Relaxed point defects in Y3InO6 (R-3)

Each is one defect in a periodic cell, named by the atoms that it adds and removes. Nearby atoms may have rearranged, and its site needn't be the most stable one. Unless it was free, the lattice is the bulk crystal's, which may come from another functional.

Ho in place of one Y atom (HoIn6O36Y17, charge +2), loosely relaxed in r2SCAN:
60
Lattice="4.7601 -8.2447 0 -4.7601 -8.2447 0 0 0 -11.0646" pbc="T T T"
O -1.125 -12.495 -10.328
O -0.83 -9.172 -10.309
O 1.791 -11.355 -10.194
O 3.044 -8.093 -9.755
O -3.753 -6.929 -9.759
Y 0.825 -7.708 -9.675
Y -2.306 -5.245 -9.707
Y 1.415 -3.633 -9.665
O 0.587 -1.557 -9.665
In -0.099 -10.901 -9.298
Ho -0.997 -14.344 -9.146
Y 3.276 -10.136 -8.77
Y -2.481 -8.561 -8.759
O 1.626 -5.75 -8.804
O -0.665 -3.973 -8.759
O -1.05 -6.827 -8.72
O -1.917 -10.758 -8.182
O 1.117 -9.519 -8.133
O 0.377 -13.165 -7.743
In 0.001 -5.494 -7.377
O -0.409 -14.308 -7.013
O 3.646 -9.719 -6.619
O -2.843 -8.474 -6.576
Y -2.278 -10.671 -5.997
Y 1.487 -9.095 -5.984
O 0.665 -7.016 -5.996
O 1.051 -4.159 -6.035
O -1.618 -5.24 -5.943
Y 0.992 -13.136 -5.601
In -4.66 -8.337 -5.455
O -0.584 -9.432 -5.09
Y -1.413 -7.361 -5.086
Y -0.819 -3.281 -5.072
O -1.016 -12.299 -4.982
O 1.723 -11.132 -4.99
Y 2.304 -5.742 -5.045
O 2.97 -7.875 -4.559
O -3.629 -6.755 -4.416
O 0.835 -1.819 -4.444
In 0.004 -10.904 -3.654
O -1.155 -7.027 -2.921
O 1.893 -5.703 -2.933
O -0.77 -3.746 -2.909
O 0.662 -12.55 -2.382
O -1.631 -10.739 -2.288
O 1.042 -9.655 -2.268
Y 2.423 -7.895 -2.286
Y 0.895 -2.225 -2.274
Y -3.298 -6.407 -2.23
In 0.002 -5.495 -1.839
Y -1.457 -12.83 -1.455
Y 2.342 -11.338 -1.4
O 3.723 -9.577 -1.419
Y -0.89 -8.763 -1.412
O -3.125 -8.495 -1.391
O -0.656 -14.93 -1.312
O 0.776 -7.245 -0.773
O -1.892 -5.287 -0.751
O 1.161 -3.961 -0.764
In -0.006 -0.079 -0.03

Ho in place of one Y atom (HoIn6O36Y17, charge -2), loosely relaxed in r2SCAN:
60
Lattice="4.7601 -8.2447 0 -4.7601 -8.2447 0 0 0 -11.0646" pbc="T T T"
O -1.44 -12.972 -10.327
O 2.42 -11.259 -10.332
O -0.973 -8.766 -10.332
In -0.002 -10.998 -9.667
O 3.118 -7.995 -9.729
O -3.737 -6.934 -9.721
O 0.62 -1.545 -9.738
Y 0.85 -7.64 -9.61
Y -2.285 -5.155 -9.607
Y 1.441 -3.695 -9.606
Ho -0.864 -14.342 -8.768
Y 3.333 -10.068 -8.77
Y -2.464 -8.571 -8.77
O -1.056 -6.766 -8.59
O 1.644 -5.781 -8.565
O -0.572 -3.944 -8.58
O 0.825 -12.893 -8.146
O -2.067 -10.768 -8.136
O 1.226 -9.319 -8.141
In 0.001 -5.497 -7.254
O -0.772 -14.743 -6.566
O 3.636 -9.786 -6.559
O -2.866 -8.448 -6.56
Y 0.886 -13.195 -5.994
Y -2.354 -10.664 -5.985
Y 1.46 -9.123 -5.989
O 0.614 -7.042 -5.866
O -1.651 -5.259 -5.876
O 1.026 -4.19 -5.859
In -0.001 -0.001 -5.495
O -1.01 -12.303 -5.082
O 1.641 -11.212 -5.069
O -0.632 -9.464 -5.076
Y -1.475 -7.376 -5.065
Y 2.365 -5.834 -5.067
Y -0.893 -3.283 -5.061
O 2.846 -8.038 -4.442
O -3.625 -6.693 -4.439
O 0.774 -1.759 -4.437
In 0 -10.994 -3.675
O -1.128 -7.046 -2.917
O 1.908 -5.699 -2.917
O -0.779 -3.744 -2.912
O 0.628 -12.538 -2.303
O -1.655 -10.765 -2.313
O 1.023 -9.677 -2.3
Y 2.409 -7.91 -2.281
Y -3.295 -6.376 -2.279
Y 0.886 -2.2 -2.277
In 0.001 -5.497 -1.821
O -0.609 -14.962 -1.468
O 3.74 -9.536 -1.465
O -3.129 -8.48 -1.457
Y -1.481 -12.877 -1.386
Y 2.37 -11.334 -1.39
Y -0.888 -8.77 -1.388
O 0.821 -7.23 -0.771
O -1.91 -5.338 -0.77
O 1.097 -3.923 -0.77
In 0 -16.483 -0.034

Ho in place of one Y atom (HoIn16O96Y47), relaxed in r2SCAN:
160
Lattice="9.5201 5.4965 7.3764 -9.5201 5.4965 7.3764 0 -10.9929 7.3764" pbc="T T T"
In -0.001 -5.497 3.69
In -4.758 2.749 3.689
In 4.759 2.749 3.687
O -0.765 1.763 4.442
O -1.145 -1.542 4.455
O 1.908 -0.219 4.455
O 1.025 -4.182 5.072
Y 2.417 -2.412 5.092
Y -3.298 -0.885 5.09
O -4.136 1.204 5.072
O 3.108 2.98 5.07
Y 0.88 3.3 5.088
In -0.001 0.002 5.528
Y -0.882 -3.299 5.973
O -3.11 -2.979 5.993
O 4.135 -1.202 5.994
Y 3.297 0.887 5.973
Y -2.416 2.414 5.97
O -1.024 4.183 5.992
O 0.763 -1.761 6.609
O -1.907 0.222 6.606
O 1.141 1.544 6.606
In -0.002 -10.988 7.379
In -4.76 -2.748 7.376
In 4.76 -2.747 7.377
In 0.001 5.497 7.376
O 1.906 -5.716 8.145
O -0.764 -3.737 8.143
O -5.905 1.207 8.144
O 3.615 1.207 8.143
O -2.853 2.53 8.141
O 6.669 2.532 8.144
O -5.525 4.512 8.144
O 3.999 4.513 8.144
O -1.143 -7.052 8.153
O 1.014 -9.676 8.769
Y 2.411 -7.909 8.781
Y -3.295 -6.385 8.783
O -4.135 -4.294 8.759
O 3.109 -2.517 8.76
Y 0.881 -2.198 8.779
O -3.735 -1.434 8.759
O 5.785 -1.433 8.76
Y -2.343 0.337 8.777
Y 7.177 0.337 8.78
Y -8.059 1.863 8.78
Y 1.461 1.863 8.777
O -8.896 3.953 8.758
O 0.625 3.953 8.759
O -1.651 5.728 8.758
O 7.876 5.74 8.77
Y -3.88 6.049 8.78
Y 5.646 6.051 8.782
In -0.002 -5.5 9.222
In -4.761 2.75 9.22
In 4.76 2.75 9.221
Ho -0.882 -8.796 9.664
O -3.1 -8.476 9.689
O 4.133 -6.7 9.681
Y 3.297 -4.61 9.662
Y -2.417 -3.084 9.661
O -1.025 -1.313 9.68
Y -5.642 -0.55 9.661
Y 3.878 -0.55 9.661
O -7.87 -0.23 9.683
O 1.65 -0.23 9.681
O -0.625 1.545 9.681
O 8.895 1.547 9.684
Y -1.463 3.635 9.661
Y 8.06 3.638 9.662
Y -7.18 5.163 9.661
Y 2.345 5.162 9.661
O -5.788 6.932 9.68
O 3.738 6.932 9.681
O 0.754 -7.264 10.295
O -1.909 -5.276 10.298
O 1.143 -3.955 10.298
O -3.996 0.987 10.297
O 5.523 0.988 10.299
O -6.669 2.969 10.297
O 2.852 2.968 10.297
O -3.616 4.292 10.297
O 5.906 4.293 10.296
In -0.001 0.001 11.064
O -5.904 -4.291 11.832
O 3.616 -4.29 11.832
O -2.852 -2.967 11.832
O 6.669 -2.966 11.833
O -5.525 -0.986 11.832
O 3.997 -0.986 11.832
O -1.145 3.955 11.832
O 1.908 5.278 11.832
O -0.764 7.261 11.832
O -3.736 -6.93 12.449
O 5.784 -6.93 12.447
O -8.896 -1.544 12.449
O 0.624 -1.544 12.447
O -1.65 0.232 12.447
O 1.025 1.314 12.448
O -4.137 6.701 12.447
O 3.109 8.477 12.447
Y -2.343 -5.16 12.468
Y 7.177 -5.16 12.467
Y -8.058 -3.634 12.467
Y 1.462 -3.634 12.467
O 7.871 0.23 12.45
Y -3.879 0.552 12.468
Y 5.642 0.55 12.469
Y 2.417 3.084 12.467
Y -3.299 4.612 12.467
Y 0.881 8.799 12.47
In -4.761 -2.748 12.91
In 4.761 -2.748 12.91
In 0 5.498 12.909
Y -5.642 -6.047 13.35
Y 2.343 -0.335 13.35
Y -0.882 2.198 13.349
Y 3.879 -6.047 13.35
O -7.87 -5.725 13.374
O 1.65 -5.728 13.369
O -0.624 -3.951 13.37
O 8.896 -3.952 13.369
Y -1.462 -1.862 13.35
Y 8.059 -1.864 13.356
Y -7.177 -0.335 13.351
O -5.785 1.435 13.37
O 3.735 1.435 13.369
O -3.11 2.518 13.37
O 4.135 4.294 13.37
Y 3.298 6.384 13.35
Y -2.418 7.911 13.35
O -1.026 9.682 13.373
O -3.997 -4.51 13.986
O 5.526 -4.51 13.988
O -6.67 -2.53 13.987
O 2.852 -2.529 13.986
O -3.616 -1.205 13.986
O 5.906 -1.206 13.989
O 0.764 3.735 13.986
O -1.909 5.717 13.986
O 1.144 7.04 13.986
O -1.145 -1.542 15.52
O 1.909 -0.219 15.521
O -0.764 1.763 15.52
O 1.026 -4.182 16.136
O -4.136 1.204 16.136
O 3.11 2.979 16.136
Y 2.418 -2.412 16.157
Y -3.299 -0.885 16.156
Y 0.882 3.3 16.156
In 0 0.001 16.597
Y -0.881 -3.299 17.038
Y 3.299 0.886 17.038
Y -2.417 2.414 17.039
O -3.111 -2.979 17.059
O 4.138 -1.204 17.058
O -1.025 4.184 17.058
O 0.764 -1.761 17.676
O -1.909 0.22 17.674
O 1.145 1.543 17.674
